Relaxed surfaces of AlPS4 (P-42c)

Miller indices refer to the conventional cell with roughly a = 5.7 Å, c = 9.4 Å. A slab's termination, or an adsorbate's site, needn't be the most stable one. Unless it was free, the lattice is the bulk crystal's, which may come from another functional.

A (001) slab (4 Al, 4 P and 16 S atoms), relaxed in r2SCAN+rVV10:
24
Lattice="5.6776 0 0 0 5.6776 0 0 0 29.64" pbc="T T F"
S 1.134 1.557 6.919
S 4.543 4.12 6.919
Al 0 0 8.091
P 0 2.839 8.056
S 4.515 1.581 9.205
S 1.162 4.097 9.205
S 1.568 1.158 11.437
S 4.109 4.52 11.437
Al 0 0 12.574
P 2.839 0 12.572
S 4.108 1.159 13.707
S 1.57 4.518 13.707
S 1.159 1.57 15.933
S 4.518 4.108 15.933
Al 0 0 17.067
P 0 2.839 17.068
S 4.52 1.568 18.203
S 1.158 4.109 18.203
S 1.581 1.162 20.435
S 4.097 4.515 20.435
Al 0 0 21.549
P 2.839 0 21.584
S 4.12 1.134 22.721
S 1.557 4.543 22.721
